Relaxed structures: Fd-3m SrPd2(100) on P-3m1 Ag2F(01-11)

5 cells of SrPd2(100) on 8 of Ag2F(01-11), with [031] along [2-1-10]; the film is strained by +1.2% and −4.1% in the plane and +2.1% along its normal. The learned potential PET-MAD placed the film on the substrate, for up to three pairs of terminations. DFT then relaxed up to 6 Å on each side of the interface, with the rest of the substrate held and the rest of the film rigid, and the same atoms of each slab alone.

The interface (80 Ag, 40 F, 60 Pd and 30 Sr atoms), relaxed in r2SCAN+rVV10:
210
Lattice="11.8792 0 0 0 12.5322 0 0 0 35.84" pbc="T T F"
F 0.004 4.149 6.527
F 2.974 4.149 6.527
F 5.944 4.149 6.527
F 8.914 4.149 6.527
F 1.489 10.415 6.527
F 4.459 10.415 6.527
F 7.429 10.415 6.527
F 10.399 10.415 6.527
Ag 1.485 6.084 6.675
Ag 4.455 6.084 6.675
Ag 7.425 6.084 6.675
Ag 10.395 6.084 6.675
Ag 0 12.35 6.675
Ag 2.97 12.35 6.675
Ag 5.94 12.35 6.675
Ag 8.91 12.35 6.675
Ag 1.479 2.232 6.752
Ag 4.449 2.232 6.752
Ag 7.418 2.232 6.752
Ag 10.388 2.232 6.752
Ag 2.964 8.498 6.752
Ag 5.934 8.498 6.752
Ag 8.903 8.498 6.752
Ag 11.873 8.498 6.752
Ag 0 5.103 8.988
Ag 2.97 5.103 8.988
Ag 5.94 5.103 8.988
Ag 8.91 5.103 8.988
Ag 1.485 11.369 8.988
Ag 4.455 11.369 8.988
Ag 7.425 11.369 8.988
Ag 10.395 11.369 8.988
Ag 2.964 1.238 9.109
Ag 5.934 1.238 9.109
Ag 8.903 1.238 9.109
Ag 11.873 1.238 9.109
F 1.49 3.204 9.075
F 4.46 3.204 9.075
F 7.429 3.204 9.075
F 10.399 3.204 9.075
Ag 1.479 7.504 9.109
Ag 4.449 7.504 9.109
Ag 7.419 7.504 9.109
Ag 10.388 7.504 9.109
F 0.005 9.47 9.075
F 2.975 9.47 9.075
F 5.944 9.47 9.075
F 8.914 9.47 9.075
Ag 1.485 4.062 11.337
Ag 4.455 4.062 11.337
Ag 7.424 4.062 11.337
Ag 10.394 4.062 11.337
Ag 0 10.328 11.337
Ag 2.97 10.328 11.337
Ag 5.94 10.328 11.337
Ag 8.909 10.328 11.337
F 0 2.111 11.399
F 2.97 2.111 11.399
F 5.94 2.111 11.399
F 8.909 2.111 11.399
F 1.485 8.377 11.399
F 4.455 8.377 11.399
F 7.424 8.377 11.399
F 10.394 8.377 11.399
Ag 1.485 0.161 11.461
Ag 4.455 0.161 11.461
Ag 7.424 0.161 11.461
Ag 10.394 0.161 11.461
Ag 0 6.427 11.461
Ag 2.97 6.427 11.461
Ag 5.94 6.427 11.461
Ag 8.909 6.427 11.461
Ag 8.832 3.022 13.626
Ag 4.519 9.321 13.629
Ag 11.819 3.037 13.675
Ag 2.952 3.057 13.713
Ag 5.891 3.051 13.69
Ag 1.533 9.33 13.698
Ag 7.465 9.29 13.652
Ag 10.457 9.313 13.652
F 10.414 1.026 13.776
F 1.442 1.136 13.774
F 4.527 1.12 13.797
Ag 1.417 5.385 13.809
Ag 4.383 5.431 13.781
Ag 7.359 5.415 13.805
Ag 10.31 5.364 13.835
F 5.947 7.344 13.808
F 8.909 7.318 13.816
F 2.885 7.364 13.79
Ag 0.094 11.677 13.818
Ag 3.029 11.704 13.766
Ag 5.995 11.683 13.796
Ag 8.979 11.66 13.786
F 7.456 1.039 13.893
F 11.848 7.272 13.851
F 2.95 0.102 15.918
Ag 1.411 2.099 16.039
Ag 10.172 2.053 15.952
Ag 0.103 8.272 15.987
Ag 3.267 8.35 15.992
Ag 9.101 8.407 16.021
Ag 7.624 10.671 16.04
Ag 7.135 2.044 16.102
Ag 8.684 4.307 16.081
Ag 11.672 4.349 16.147
Ag 5.77 4.428 16.134
F 4.369 6.28 16.068
Ag 6.131 8.342 16.095
Ag 4.606 10.67 16.082
Ag 10.657 10.658 16.119
Ag 4.251 2.074 16.185
Ag 2.698 4.536 16.194
Ag 1.645 10.641 16.238
F 8.91 0.109 16.428
F 11.788 0.208 16.435
F 7.592 6.52 16.484
F 5.948 0.05 16.608
F 10.268 6.274 16.59
F 1.758 6.871 16.973
Pd 2.553 1.234 18.396
Pd 8.485 1.327 18.408
Pd 1.194 3.656 18.401
Pd 7.153 3.684 18.38
Pd 5.825 6.263 18.381
Pd 4.772 8.81 18.397
Pd 10.681 8.847 18.356
Pd 3.33 11.144 18.441
Pd 9.27 11.154 18.424
Pd 11.84 6.095 18.45
Sr 8.826 6.363 18.547
Sr 11.461 0.866 18.644
Sr 6.29 11.647 18.729
Sr 1.816 8.441 18.815
Sr 4.177 3.736 19.037
Pd 6.538 1.848 20.33
Pd 8.926 3.123 20.317
Pd 11.246 4.296 20.324
Pd 1.771 5.558 20.333
Pd 4.123 6.833 20.325
Pd 6.516 8.116 20.319
Pd 8.848 9.326 20.304
Pd 11.249 10.608 20.318
Pd 4.149 0.58 20.381
Pd 1.718 11.869 20.368
Sr 1.71 2.416 21.191
Sr 6.6 5.037 21.163
Sr 11.205 7.439 21.151
Sr 4.134 9.981 21.174
Sr 8.897 12.496 21.172
Pd 10.67 2.442 22.272
Pd 4.736 2.488 22.258
Pd 3.558 4.947 22.257
Pd 9.488 4.981 22.275
Pd 2.337 7.483 22.253
Pd 8.297 7.471 22.269
Pd 1.155 9.953 22.256
Pd 7.093 9.997 22.257
Pd 5.937 12.484 22.279
Pd 11.829 12.482 22.286
Sr 7.698 2.472 23.187
Sr 0.576 4.967 23.184
Sr 5.317 7.477 23.186
Sr 10.068 9.972 23.184
Sr 2.949 12.479 23.207
Pd 10.07 0.585 24.235
Pd 0.575 1.83 24.234
Pd 2.942 3.092 24.235
Pd 5.326 4.337 24.234
Pd 7.694 5.598 24.235
Pd 10.078 6.843 24.234
Pd 0.567 8.105 24.235
Pd 2.95 9.349 24.234
Pd 5.318 10.611 24.235
Pd 7.702 11.856 24.234
Sr 5.321 1.209 25.215
Sr 10.073 3.715 25.215
Sr 2.946 6.222 25.215
Sr 7.697 8.728 25.215
Sr 0.57 11.235 25.215
Pd 2.361 1.222 26.26
Pd 8.284 1.196 26.26
Pd 1.156 3.702 26.26
Pd 7.112 3.728 26.26
Pd 5.908 6.209 26.26
Pd 11.864 6.235 26.26
Pd 4.737 8.741 26.26
Pd 10.659 8.715 26.26
Pd 3.532 11.222 26.26
Pd 9.488 11.248 26.26
Sr 11.257 1.206 27.095
Sr 4.13 3.713 27.095
Sr 8.881 6.219 27.095
Sr 1.754 8.726 27.095
Sr 6.505 11.232 27.095
Pd 4.18 0.559 28.194
Pd 6.461 1.854 28.189
Pd 8.932 3.066 28.194
Pd 11.212 4.361 28.189
Pd 1.804 5.572 28.194
Pd 4.085 6.867 28.189
Pd 6.556 8.078 28.194
Pd 8.836 9.374 28.189
Pd 11.308 10.585 28.194
Pd 1.709 11.88 28.189
Sr 1.75 2.462 29.325
Sr 6.502 4.969 29.325
Sr 11.253 7.475 29.325
Sr 4.126 9.982 29.325
Sr 8.878 12.488 29.325

The strained slab of Fd-3m SrPd2(100) alone (60 Pd and 30 Sr atoms), relaxed in r2SCAN+rVV10:
90
Lattice="11.8792 0 0 0 12.5322 0 0 0 24" pbc="T T F"
Pd 2.365 1.214 6.565
Pd 8.287 1.212 6.563
Pd 1.159 3.718 6.563
Pd 7.114 3.721 6.566
Pd 5.911 6.225 6.563
Pd 11.867 6.227 6.564
Pd 4.74 8.734 6.564
Pd 10.662 8.732 6.563
Pd 3.536 11.238 6.564
Pd 9.492 11.241 6.564
Sr 11.266 1.212 6.855
Sr 4.136 3.721 6.864
Sr 8.89 6.225 6.854
Sr 1.762 8.731 6.858
Sr 6.516 11.235 6.857
Pd 4.163 0.584 8.442
Pd 6.489 1.839 8.443
Pd 8.915 3.09 8.442
Pd 11.241 4.346 8.442
Pd 1.787 5.597 8.442
Pd 4.113 6.853 8.441
Pd 6.539 8.102 8.442
Pd 8.865 9.359 8.441
Pd 11.291 10.609 8.442
Pd 1.738 11.865 8.442
Sr 1.76 2.463 9.293
Sr 6.515 4.972 9.293
Sr 11.264 7.477 9.292
Sr 4.137 9.983 9.293
Sr 8.89 12.491 9.292
Pd 10.686 2.448 10.366
Pd 4.719 2.48 10.366
Pd 3.559 4.954 10.365
Pd 9.471 4.987 10.367
Pd 2.343 7.492 10.367
Pd 8.31 7.462 10.367
Pd 1.183 9.967 10.366
Pd 7.095 10 10.366
Pd 5.935 12.474 10.366
Pd 11.847 12.506 10.367
Sr 7.703 2.465 11.298
Sr 0.576 4.971 11.298
Sr 5.327 7.477 11.299
Sr 10.077 9.984 11.299
Sr 2.951 12.489 11.298
Pd 10.075 0.588 12.342
Pd 0.58 1.833 12.342
Pd 2.947 3.095 12.342
Pd 5.331 4.34 12.342
Pd 7.699 5.601 12.342
Pd 10.083 6.846 12.342
Pd 0.572 8.108 12.342
Pd 2.955 9.352 12.342
Pd 5.323 10.614 12.342
Pd 7.707 11.859 12.342
Sr 5.327 1.212 13.323
Sr 10.078 3.718 13.323
Sr 2.951 6.225 13.323
Sr 7.702 8.731 13.323
Sr 0.575 11.238 13.323
Pd 2.366 1.225 14.368
Pd 8.289 1.199 14.368
Pd 1.161 3.705 14.368
Pd 7.117 3.731 14.368
Pd 5.913 6.212 14.368
Pd 11.869 6.238 14.368
Pd 4.742 8.744 14.368
Pd 10.665 8.718 14.368
Pd 3.537 11.225 14.368
Pd 9.493 11.251 14.368
Sr 11.262 1.209 15.203
Sr 4.135 3.716 15.203
Sr 8.886 6.222 15.203
Sr 1.759 8.729 15.203
Sr 6.511 11.235 15.203
Pd 4.185 0.562 16.302
Pd 6.466 1.858 16.297
Pd 8.937 3.069 16.302
Pd 11.217 4.364 16.297
Pd 1.809 5.575 16.302
Pd 4.09 6.87 16.297
Pd 6.561 8.082 16.302
Pd 8.842 9.377 16.297
Pd 11.313 10.588 16.302
Pd 1.714 11.883 16.297
Sr 1.755 2.465 17.433
Sr 6.507 4.972 17.433
Sr 11.258 7.478 17.433
Sr 4.131 9.985 17.433
Sr 8.883 12.491 17.433
